Relaxed structures: ZnIn3PTe4

In ZnIn3PTe4, a fraction x of the Te atoms was replaced by Se. Every composition used one cell of 9 atoms with 4 of these sites, and the atoms and the lattice relaxed.

ZnIn3PTe4 (P1), relaxed in BEEF-vdW (VASP):
9
Lattice="6.2428 0.0011 0.0034 3.118 6.9476 -0.0104 3.1215 -0.0078 6.9829" pbc="T T T"
Te 7.752 4.939 0.881
In 3.215 2.676 1.264
Te 1.667 0.41 2.059
Te 4.868 3.62 3.46
In 6.376 1.313 4.322
Te 7.605 6.168 4.788
In 9.289 4.013 5.671
P 7.909 1.922 6.324
Zn 9.314 0.065 6.968

ZnIn3PTe3Se (P1), relaxed in PBEsol (our DFT code):
9
Lattice="5.9958 -0.018 0.0196 2.9734 6.6841 -0.0025 3.0163 -0.0178 6.6859" pbc="T T T"
Zn 6.023 0.05 0.093
Te 7.405 4.766 0.947
In 3.011 2.512 1.229
Se 1.577 0.439 1.954
Te 4.709 3.506 3.269
In 6.174 1.221 4.06
Te 7.252 5.919 4.566
In 8.931 3.853 5.449
P 7.618 1.779 6.072

ZnIn3PTe3Se (P1), relaxed in r2SCAN (our DFT code):
9
Lattice="6.0837 -0.0204 0.022 3.0145 6.7697 -0.0014 3.0629 -0.019 6.7648" pbc="T T T"
Zn 6.097 0.069 0.079
Te 7.562 4.8 0.91
In 3.06 2.528 1.237
Se 1.552 0.503 1.963
Te 4.727 3.487 3.329
In 6.276 1.242 4.117
Te 7.417 6.006 4.668
In 9.058 3.892 5.535
P 7.724 1.81 6.141

ZnIn3PTe3Se (P1), relaxed in BEEF-vdW (VASP):
9
Lattice="6.1659 -0.0226 0.0239 3.0532 6.8742 -0.0011 3.1061 -0.0209 6.8679" pbc="T T T"
Zn 6.18 0.066 0.09
Te 7.637 4.873 0.944
In 3.103 2.579 1.254
Se 1.599 0.495 2.003
Te 4.812 3.558 3.373
In 6.356 1.257 4.183
Te 7.5 6.087 4.722
In 9.182 3.947 5.611
P 7.828 1.837 6.234

ZnIn3PTe2Se2 (P1), relaxed in PBEsol (our DFT code):
9
Lattice="5.8479 -0.001 -0.0002 2.9185 6.5599 -0.0115 2.9202 -0.0083 6.7364" pbc="T T T"
Se 7.268 4.678 0.75
In 2.94 2.602 1.215
Te 1.601 0.299 2.018
Te 4.619 3.526 3.301
In 5.887 1.177 4.176
Se 7.121 5.811 4.71
In 8.712 3.872 5.473
P 7.408 1.798 6.107
Zn 5.813 6.508 6.692

ZnIn3PTe2Se2 (P1), relaxed in r2SCAN (our DFT code):
9
Lattice="5.9374 0.0016 -0.0009 2.9661 6.6285 -0.0093 2.964 -0.0044 6.815" pbc="T T T"
Se 7.43 4.703 0.705
In 2.992 2.613 1.222
Te 1.579 0.35 2.029
Te 4.633 3.511 3.36
In 5.992 1.202 4.232
Se 7.29 5.896 4.814
In 8.84 3.912 5.555
P 7.514 1.833 6.176
Zn 11.83 6.599 6.757

ZnIn3PTe2Se2 (P1), relaxed in BEEF-vdW (VASP):
9
Lattice="6.0198 -0.0015 0.0002 3.0038 6.7305 -0.0045 3.0064 -0.0015 6.9235" pbc="T T T"
Se 7.507 4.771 0.736
In 3.032 2.654 1.242
Te 1.623 0.338 2.073
Te 4.714 3.579 3.407
In 6.076 1.22 4.3
Se 7.374 5.983 4.882
In 8.964 3.969 5.635
P 7.615 1.865 6.274
Zn 11.994 6.71 6.885

ZnIn3PTeSe3 (P1), relaxed in PBEsol (our DFT code):
9
Lattice="5.8212 0.0314 -0.0308 2.9412 6.4873 -0.0314 2.8728 0.0031 6.5711" pbc="T T T"
Se 7.277 4.671 0.713
In 2.98 2.584 1.25
Te 1.601 0.288 1.994
Se 4.503 3.418 3.254
In 5.795 1.257 4.028
Se 7.094 5.765 4.473
In 8.703 3.866 5.266
P 7.358 1.837 5.934
Zn 5.814 6.435 6.47

ZnIn3PTeSe3 (P1), relaxed in r2SCAN (our DFT code):
9
Lattice="5.9013 0.0359 -0.0311 2.9863 6.5557 -0.0293 2.9123 0.0077 6.6431" pbc="T T T"
Se 7.424 4.698 0.671
In 3.03 2.6 1.259
Te 1.58 0.34 2.003
Se 4.517 3.401 3.308
In 5.888 1.284 4.082
Se 7.251 5.85 4.571
In 8.821 3.905 5.338
P 7.453 1.875 5.997
Zn 5.886 6.525 6.531

ZnIn3PTeSe3 (P1), relaxed in BEEF-vdW (VASP):
9
Lattice="5.9898 0.0382 -0.0333 3.033 6.66 -0.0266 2.9541 0.0128 6.7491" pbc="T T T"
Se 7.518 4.776 0.693
In 3.069 2.641 1.277
Te 1.623 0.33 2.046
Se 4.594 3.469 3.356
In 5.983 1.309 4.146
Se 7.35 5.948 4.632
In 8.95 3.97 5.418
P 7.561 1.914 6.094
Zn 5.98 6.638 6.645

ZnIn3PSe4 (P1), relaxed in PBEsol (our DFT code):
9
Lattice="5.7449 -0.0041 0.0014 2.8636 6.4025 -0.0199 2.8706 -0.0192 6.4496" pbc="T T T"
Zn 2.912 6.357 -0.013
Se 7.141 4.582 0.817
In 2.875 2.487 1.243
Se 1.527 0.366 1.926
Se 4.468 3.351 3.164
In 5.773 1.189 3.899
Se 6.985 5.646 4.401
In 8.615 3.781 5.214
P 7.289 1.735 5.84

ZnIn3PSe4 (P1), relaxed in r2SCAN (our DFT code):
9
Lattice="5.8216 -0.0014 0.0015 2.9049 6.4681 -0.0195 2.909 -0.0175 6.515" pbc="T T T"
Se 7.283 4.607 0.778
In 2.921 2.5 1.251
Se 1.507 0.419 1.932
Se 4.482 3.333 3.215
In 5.863 1.21 3.946
Se 7.134 5.724 4.488
In 8.727 3.816 5.282
P 7.379 1.767 5.897
Zn 5.85 6.422 6.488

ZnIn3PSe4 (P1), relaxed in BEEF-vdW (VASP):
9
Lattice="5.9111 -0.0027 0.0016 2.9481 6.5743 -0.0178 2.9538 -0.0165 6.6206" pbc="T T T"
Se 7.376 4.68 0.802
In 2.966 2.546 1.267
Se 1.544 0.419 1.972
Se 4.56 3.397 3.265
In 5.955 1.231 4.014
Se 7.237 5.814 4.551
In 8.857 3.874 5.363
P 7.49 1.798 5.994
Zn 5.94 6.53 6.599
